Relaxed structures from a DFT study of RuO4 adsorbed on bare amorphous HfO2

They can include metastable forms and reference structures, such as a clean host or a free molecule. Learned potentials proposed many of the starting structures, and made any amorphous part.

A slab (H6Hf28O63Ru), relaxed in r2SCAN+rVV10 with the first 49 atoms held:
98
Lattice="11.0452 0 0 -0.3012 10.8186 0 0 0 27.5" pbc="T T F"
H 3.936 6.808 6
O 4.146 7.474 6.655
H 0.503 1.544 7.021
H 2.618 3.776 7.006
O 1.034 0.885 7.479
O 1.971 3.436 7.627
H 6.892 8.544 7.691
O 1.544 9.102 7.87
O 9.528 8.735 8.066
Hf 3.057 7.979 8.209
H 4.377 10.627 8.22
O 2.018 6.307 8.3
O 4.565 9.685 8.312
O 6.901 8.256 8.61
Hf -0.088 9.996 8.558
O 10.165 4.413 8.75
Hf 2.333 1.742 8.914
O 4.261 1.958 8.916
Hf 1.026 4.792 8.981
H 6.879 6.044 8.958
O 9.872 0.572 9.287
O 6.962 5.309 9.578
O 7.57 2.533 9.751
Hf 8.725 8.243 9.782
O 1.72 0.124 9.932
Hf 5.617 9.168 10.042
O 1.548 3.061 10.13
Hf 8.717 4.309 10.109
O 3.958 7.954 10.117
Hf 5.618 2.347 10.356
O 9.403 6.454 10.39
O 10.53 9.066 10.431
O 5.564 0.263 10.567
Hf 8.797 1.012 10.78
O 7.66 9.826 10.836
O 0.983 5.385 10.872
O 5.046 4.194 10.951
O 6.887 7.56 10.973
O 9.74 2.813 11.216
Hf 6.206 5.764 11.69
O 1.466 8.172 11.661
Hf 0.732 10.249 11.7
Hf -0.152 6.857 11.828
Hf 0.517 3.438 11.92
O 7.726 4.499 11.956
O 4.279 2.08 12.061
O 6.846 1.814 12.203
Hf 3.387 7.977 12.179
O 5.192 9.052 12.168
O 9.954 0.197 12.283
O 4.162 6.133 12.338
O 1.002 1.498 12.378
O 2.817 10.192 12.536
Hf 5.15 0.306 12.639
O 10.324 5.064 12.622
Hf 3.988 3.964 12.737
O 9.4 8.085 12.825
Hf 7.368 8.713 12.757
O 2.015 4.158 13.166
O 6.745 6.884 13.423
Hf 7.433 3.095 13.65
O 6.667 10.449 13.579
O 5.747 4.399 13.656
O 0.45 9.904 13.733
Hf 10.756 1.044 14.031
O 0.46 6.879 13.984
O -0.055 3.133 14.197
O 3.025 8.115 14.232
O 8.765 1.67 14.399
O 4.434 0.293 14.517
O 3.779 2.909 14.517
Hf 10.377 5.165 14.614
O 8.386 4.694 14.685
Hf 2.301 10.13 14.743
Hf 10.184 8.551 14.779
O 7.918 8.666 14.924
Hf 1.92 3.304 15.034
O 1.569 1.248 15.101
O 6.294 2.385 15.198
Hf 7.524 6.477 15.214
Hf 7.644 10.794 15.27
O 3.414 5.217 15.442
O 9.662 10.451 15.422
Hf 2.126 6.774 15.453
O 9.521 6.778 15.663
Hf 5.075 4.054 15.786
O 0.919 4.968 15.849
O 0.959 8.655 15.894
O 6.248 5.607 16.346
Hf 4.906 0.926 16.351
O 3.126 10.313 16.622
O 6.64 0.072 16.712
O 4.437 2.708 17.106
O 2.752 7.612 17.172
O 0.836 10.409 17.751
Ru 1.746 8.997 17.948
O 0.603 7.957 18.625
O 2.843 9.388 19.157

A slab (H6Hf28O63Ru), relaxed in r2SCAN+rVV10 with the first 49 atoms held:
98
Lattice="11.0452 0 0 -0.3012 10.8186 0 0 0 27.5" pbc="T T F"
H 3.936 6.808 6
O 4.146 7.474 6.655
H 0.503 1.544 7.021
H 2.618 3.776 7.006
O 1.034 0.885 7.479
O 1.971 3.436 7.627
H 6.892 8.544 7.691
O 1.544 9.102 7.87
O 9.528 8.735 8.066
Hf 3.057 7.979 8.209
H 4.377 10.627 8.22
O 2.018 6.307 8.3
O 4.565 9.685 8.312
O 6.901 8.256 8.61
Hf -0.088 9.996 8.558
O 10.165 4.413 8.75
Hf 2.333 1.742 8.914
O 4.261 1.958 8.916
Hf 1.026 4.792 8.981
H 6.879 6.044 8.958
O 9.872 0.572 9.287
O 6.962 5.309 9.578
O 7.57 2.533 9.751
Hf 8.725 8.243 9.782
O 1.72 0.124 9.932
Hf 5.617 9.168 10.042
O 1.548 3.061 10.13
Hf 8.717 4.309 10.109
O 3.958 7.954 10.117
Hf 5.618 2.347 10.356
O 9.403 6.454 10.39
O 10.53 9.066 10.431
O 5.564 0.263 10.567
Hf 8.797 1.012 10.78
O 7.66 9.826 10.836
O 0.983 5.385 10.872
O 5.046 4.194 10.951
O 6.887 7.56 10.973
O 9.74 2.813 11.216
Hf 6.206 5.764 11.69
O 1.466 8.172 11.661
Hf 0.732 10.249 11.7
Hf -0.152 6.857 11.828
Hf 0.517 3.438 11.92
O 7.726 4.499 11.956
O 4.279 2.08 12.061
O 6.846 1.814 12.203
Hf 3.387 7.977 12.179
O 5.192 9.052 12.168
O 9.942 0.177 12.288
O 4.146 6.127 12.333
O 0.984 1.497 12.376
O 2.828 10.187 12.483
Hf 5.094 0.277 12.632
O 10.29 5.05 12.589
Hf 3.976 3.955 12.74
Hf 7.378 8.727 12.747
O 9.424 8.079 12.853
O 2.006 4.138 13.183
O 6.756 6.896 13.414
Hf 7.419 3.092 13.636
O 5.729 4.428 13.634
O 6.663 10.442 13.573
O 0.475 9.918 13.761
O 0.505 6.81 13.916
Hf 10.734 1.032 14.019
O -0.085 3.126 14.205
O 3.073 8.143 14.277
O 8.746 1.66 14.4
O 4.452 0.274 14.516
O 3.774 2.907 14.59
Hf 10.307 5.118 14.563
O 8.344 4.709 14.695
Hf 10.245 8.578 14.799
O 7.917 8.672 14.942
Hf 2.323 10.174 14.927
O 1.528 1.245 15.099
Hf 1.901 3.258 15.079
O 6.286 2.477 15.183
Hf 7.542 6.547 15.206
Hf 1.996 6.827 15.337
Hf 7.63 10.781 15.268
O 3.378 5.286 15.43
O 9.667 10.448 15.442
O 9.558 6.777 15.622
Hf 5.08 4.191 15.766
O 0.83 4.989 15.834
O 1.005 8.532 15.892
Hf 4.922 1.089 16.32
O 6.227 5.747 16.346
O 6.62 0.133 16.685
O 3.084 10.681 16.681
O 4.617 2.893 17.182
O 1.99 3.394 17.343
O 2.036 6.357 17.584
Ru 1.383 4.835 18.096
O 10.756 4.854 18.236
O 1.957 4.697 19.664

A slab (H6Hf28O63Ru), relaxed in r2SCAN+rVV10 with the first 49 atoms held:
98
Lattice="11.0452 0 0 -0.3012 10.8186 0 0 0 27.5" pbc="T T F"
H 3.936 6.808 6
O 4.146 7.474 6.655
H 0.503 1.544 7.021
H 2.618 3.776 7.006
O 1.034 0.885 7.479
O 1.971 3.436 7.627
H 6.892 8.544 7.691
O 1.544 9.102 7.87
O 9.528 8.735 8.066
Hf 3.057 7.979 8.209
H 4.377 10.627 8.22
O 2.018 6.307 8.3
O 4.565 9.685 8.312
O 6.901 8.256 8.61
Hf -0.088 9.996 8.558
O 10.165 4.413 8.75
Hf 2.333 1.742 8.914
O 4.261 1.958 8.916
Hf 1.026 4.792 8.981
H 6.879 6.044 8.958
O 9.872 0.572 9.287
O 6.962 5.309 9.578
O 7.57 2.533 9.751
Hf 8.725 8.243 9.782
O 1.72 0.124 9.932
Hf 5.617 9.168 10.042
O 1.548 3.061 10.13
Hf 8.717 4.309 10.109
O 3.958 7.954 10.117
Hf 5.618 2.347 10.356
O 9.403 6.454 10.39
O 10.53 9.066 10.431
O 5.564 0.263 10.567
Hf 8.797 1.012 10.78
O 7.66 9.826 10.836
O 0.983 5.385 10.872
O 5.046 4.194 10.951
O 6.887 7.56 10.973
O 9.74 2.813 11.216
Hf 6.206 5.764 11.69
O 1.466 8.172 11.661
Hf 0.732 10.249 11.7
Hf -0.152 6.857 11.828
Hf 0.517 3.438 11.92
O 7.726 4.499 11.956
O 4.279 2.08 12.061
O 6.846 1.814 12.203
Hf 3.387 7.977 12.179
O 5.192 9.052 12.168
O 9.973 0.201 12.279
O 4.159 6.136 12.329
O 1.021 1.504 12.389
O 10.314 5.048 12.611
O 2.82 10.191 12.58
Hf 5.153 0.313 12.673
Hf 3.977 3.969 12.722
Hf 7.378 8.71 12.75
O 9.407 8.082 12.813
O 2.007 4.172 13.171
O 6.749 6.887 13.42
O 5.739 4.417 13.643
O 6.673 10.448 13.568
Hf 7.428 3.108 13.651
O 0.461 9.917 13.717
O 0.473 6.851 13.946
Hf 10.786 1.058 14.034
O -0.033 3.137 14.226
O 3.028 8.095 14.227
O 8.786 1.681 14.37
O 3.781 2.953 14.509
O 4.433 0.328 14.576
Hf 10.374 5.161 14.604
O 8.379 4.703 14.686
Hf 2.284 10.11 14.712
Hf 10.232 8.54 14.783
O 7.931 8.668 14.919
O 1.606 1.237 15.141
Hf 1.937 3.351 15.055
O 6.296 2.43 15.218
Hf 7.535 6.503 15.212
Hf 7.712 10.787 15.23
O 9.713 10.457 15.415
O 3.363 5.231 15.5
Hf 2.067 6.864 15.491
O 9.535 6.776 15.653
Hf 5.059 4.116 15.774
O 0.948 8.598 15.835
O 0.901 5.011 15.865
O 6.235 5.66 16.339
Hf 5.028 0.996 16.426
O 3.287 10.096 16.539
O 6.796 0.169 16.702
O 4.453 2.765 17.105
O 3.127 7.713 17.11
O 5.46 8.371 18.021
Ru 3.916 9.048 18.061
O 4.419 10.732 18.374
O 3.14 8.75 19.517

A slab (H6Hf28O63Ru), relaxed in r2SCAN+rVV10 with the first 49 atoms held:
98
Lattice="11.0452 0 0 -0.3012 10.8186 0 0 0 27.5" pbc="T T F"
H 3.936 6.808 6
O 4.146 7.474 6.655
H 0.503 1.544 7.021
H 2.618 3.776 7.006
O 1.034 0.885 7.479
O 1.971 3.436 7.627
H 6.892 8.544 7.691
O 1.544 9.102 7.87
O 9.528 8.735 8.066
Hf 3.057 7.979 8.209
H 4.377 10.627 8.22
O 2.018 6.307 8.3
O 4.565 9.685 8.312
O 6.901 8.256 8.61
Hf -0.088 9.996 8.558
O 10.165 4.413 8.75
Hf 2.333 1.742 8.914
O 4.261 1.958 8.916
Hf 1.026 4.792 8.981
H 6.879 6.044 8.958
O 9.872 0.572 9.287
O 6.962 5.309 9.578
O 7.57 2.533 9.751
Hf 8.725 8.243 9.782
O 1.72 0.124 9.932
Hf 5.617 9.168 10.042
O 1.548 3.061 10.13
Hf 8.717 4.309 10.109
O 3.958 7.954 10.117
Hf 5.618 2.347 10.356
O 9.403 6.454 10.39
O 10.53 9.066 10.431
O 5.564 0.263 10.567
Hf 8.797 1.012 10.78
O 7.66 9.826 10.836
O 0.983 5.385 10.872
O 5.046 4.194 10.951
O 6.887 7.56 10.973
O 9.74 2.813 11.216
Hf 6.206 5.764 11.69
O 1.466 8.172 11.661
Hf 0.732 10.249 11.7
Hf -0.152 6.857 11.828
Hf 0.517 3.438 11.92
O 7.726 4.499 11.956
O 4.279 2.08 12.061
O 6.846 1.814 12.203
Hf 3.387 7.977 12.179
O 5.192 9.052 12.168
O 9.958 0.192 12.288
O 4.155 6.132 12.334
O 1.006 1.503 12.386
O 2.824 10.176 12.526
Hf 5.123 0.291 12.635
O 10.297 5.049 12.599
Hf 3.975 3.963 12.722
O 9.415 8.085 12.822
Hf 7.379 8.724 12.753
O 2.003 4.175 13.175
O 6.748 6.896 13.427
Hf 7.415 3.1 13.644
O 5.727 4.419 13.64
O 6.658 10.446 13.583
O 0.472 9.925 13.757
O 0.473 6.825 13.925
Hf 10.763 1.045 14.035
O -0.065 3.134 14.197
O 3.04 8.108 14.269
O 8.761 1.674 14.395
O 4.421 0.327 14.501
O 3.763 2.938 14.521
Hf 10.324 5.134 14.584
O 8.344 4.714 14.686
Hf 10.223 8.57 14.785
O 7.947 8.687 14.915
Hf 2.321 10.142 14.856
Hf 1.908 3.329 15.047
O 1.561 1.267 15.141
O 6.277 2.426 15.189
Hf 7.513 6.533 15.226
Hf 7.654 10.797 15.263
Hf 1.98 6.812 15.39
O 9.678 10.463 15.44
O 3.365 5.251 15.512
O 9.518 6.777 15.627
Hf 5.046 4.101 15.776
O 0.863 4.983 15.843
O 0.942 8.52 15.879
Hf 4.931 1.004 16.328
O 6.274 5.592 16.371
O 5.535 8.25 16.404
O 3.202 10.426 16.641
O 6.671 0.135 16.719
O 4.438 2.775 17.114
O 2.967 7.474 17.284
Ru 4.545 7.992 17.751
O 5.222 6.741 18.632
O 4.53 9.339 18.745

A slab (H6Hf28O63Ru), relaxed in r2SCAN+rVV10 with the first 49 atoms held:
98
Lattice="11.0452 0 0 -0.3012 10.8186 0 0 0 27.5" pbc="T T F"
H 3.936 6.808 6
O 4.146 7.474 6.655
H 0.503 1.544 7.021
H 2.618 3.776 7.006
O 1.034 0.885 7.479
O 1.971 3.436 7.627
H 6.892 8.544 7.691
O 1.544 9.102 7.87
O 9.528 8.735 8.066
Hf 3.057 7.979 8.209
H 4.377 10.627 8.22
O 2.018 6.307 8.3
O 4.565 9.685 8.312
O 6.901 8.256 8.61
Hf -0.088 9.996 8.558
O 10.165 4.413 8.75
Hf 2.333 1.742 8.914
O 4.261 1.958 8.916
Hf 1.026 4.792 8.981
H 6.879 6.044 8.958
O 9.872 0.572 9.287
O 6.962 5.309 9.578
O 7.57 2.533 9.751
Hf 8.725 8.243 9.782
O 1.72 0.124 9.932
Hf 5.617 9.168 10.042
O 1.548 3.061 10.13
Hf 8.717 4.309 10.109
O 3.958 7.954 10.117
Hf 5.618 2.347 10.356
O 9.403 6.454 10.39
O 10.53 9.066 10.431
O 5.564 0.263 10.567
Hf 8.797 1.012 10.78
O 7.66 9.826 10.836
O 0.983 5.385 10.872
O 5.046 4.194 10.951
O 6.887 7.56 10.973
O 9.74 2.813 11.216
Hf 6.206 5.764 11.69
O 1.466 8.172 11.661
Hf 0.732 10.249 11.7
Hf -0.152 6.857 11.828
Hf 0.517 3.438 11.92
O 7.726 4.499 11.956
O 4.279 2.08 12.061
O 6.846 1.814 12.203
Hf 3.387 7.977 12.179
O 5.192 9.052 12.168
O 9.958 0.194 12.286
O 4.156 6.132 12.336
O 1.004 1.502 12.385
O 2.821 10.185 12.539
Hf 5.132 0.296 12.64
O 10.307 5.053 12.607
Hf 3.983 3.963 12.73
O 9.411 8.082 12.828
Hf 7.377 8.717 12.753
O 2.01 4.165 13.172
O 6.748 6.89 13.416
Hf 7.422 3.097 13.649
O 5.736 4.419 13.65
O 6.663 10.447 13.578
O 0.468 9.923 13.746
O 0.487 6.836 13.939
Hf 10.764 1.048 14.035
O -0.056 3.135 14.205
O 3.035 8.116 14.245
O 8.764 1.668 14.397
O 4.42 0.321 14.514
O 3.775 2.939 14.531
Hf 10.355 5.146 14.596
O 8.369 4.694 14.691
Hf 10.228 8.556 14.791
Hf 2.303 10.139 14.811
O 7.914 8.666 14.931
Hf 1.918 3.337 15.049
O 1.569 1.262 15.133
O 6.279 2.424 15.197
Hf 7.53 6.501 15.206
Hf 7.66 10.782 15.261
Hf 2.036 6.838 15.423
O 9.679 10.45 15.431
O 3.361 5.239 15.498
O 9.532 6.774 15.638
Hf 5.052 4.121 15.787
O 0.885 4.993 15.856
O 0.943 8.552 15.868
Hf 4.949 1.002 16.329
O 6.233 5.669 16.348
O 3.18 10.384 16.643
O 6.668 0.114 16.703
O 4.466 2.769 17.121
O 3.109 7.697 17.132
Ru 3.018 8.863 18.444
O 1.603 9.745 18.568
O 4.417 9.744 18.772
O 2.927 7.788 19.742

A slab (H6Hf28O63Ru), relaxed in r2SCAN+rVV10 with the first 49 atoms held:
98
Lattice="11.0452 0 0 -0.3012 10.8186 0 0 0 27.5" pbc="T T F"
H 3.936 6.808 6
O 4.146 7.474 6.655
H 0.503 1.544 7.021
H 2.618 3.776 7.006
O 1.034 0.885 7.479
O 1.971 3.436 7.627
H 6.892 8.544 7.691
O 1.544 9.102 7.87
O 9.528 8.735 8.066
Hf 3.057 7.979 8.209
H 4.377 10.627 8.22
O 2.018 6.307 8.3
O 4.565 9.685 8.312
O 6.901 8.256 8.61
Hf -0.088 9.996 8.558
O 10.165 4.413 8.75
Hf 2.333 1.742 8.914
O 4.261 1.958 8.916
Hf 1.026 4.792 8.981
H 6.879 6.044 8.958
O 9.872 0.572 9.287
O 6.962 5.309 9.578
O 7.57 2.533 9.751
Hf 8.725 8.243 9.782
O 1.72 0.124 9.932
Hf 5.617 9.168 10.042
O 1.548 3.061 10.13
Hf 8.717 4.309 10.109
O 3.958 7.954 10.117
Hf 5.618 2.347 10.356
O 9.403 6.454 10.39
O 10.53 9.066 10.431
O 5.564 0.263 10.567
Hf 8.797 1.012 10.78
O 7.66 9.826 10.836
O 0.983 5.385 10.872
O 5.046 4.194 10.951
O 6.887 7.56 10.973
O 9.74 2.813 11.216
Hf 6.206 5.764 11.69
O 1.466 8.172 11.661
Hf 0.732 10.249 11.7
Hf -0.152 6.857 11.828
Hf 0.517 3.438 11.92
O 7.726 4.499 11.956
O 4.279 2.08 12.061
O 6.846 1.814 12.203
Hf 3.387 7.977 12.179
O 5.192 9.052 12.168
O 9.958 0.184 12.278
O 1.002 1.501 12.378
O 4.148 6.12 12.35
O 2.833 10.175 12.499
Hf 5.104 0.28 12.635
O 10.283 5.046 12.566
Hf 3.975 3.95 12.74
Hf 7.369 8.724 12.746
O 9.405 8.088 12.826
O 2.012 4.169 13.204
O 6.742 6.894 13.413
Hf 7.421 3.084 13.635
O 6.656 10.447 13.569
O 5.72 4.415 13.667
O 0.474 9.923 13.759
O 0.457 6.848 13.902
Hf 10.751 1.04 14.019
O -0.086 3.13 14.184
O 3.05 8.108 14.283
O 8.764 1.668 14.383
O 4.424 0.307 14.51
Hf 10.294 5.133 14.539
O 3.754 2.995 14.623
O 8.326 4.698 14.698
Hf 10.216 8.574 14.774
O 7.916 8.677 14.919
Hf 2.315 10.162 14.908
O 1.53 1.26 15.129
Hf 1.866 3.298 15.121
O 6.296 2.392 15.162
Hf 7.527 6.531 15.203
Hf 7.645 10.79 15.253
Hf 1.936 6.832 15.375
O 9.667 10.453 15.43
O 9.529 6.781 15.61
O 0.814 5.02 15.747
Hf 5.119 4.107 15.818
O 3.349 5.26 15.789
O 0.966 8.528 15.884
Hf 4.958 0.97 16.349
O 6.247 5.696 16.355
O 6.657 0.035 16.7
O 3.108 10.574 16.677
O 4.752 2.754 17.207
O 2.159 3.545 17.39
O 2.053 6.602 17.594
Ru 2.593 5.045 18.145
O 4.254 5.049 18.36
O 1.895 4.901 19.663
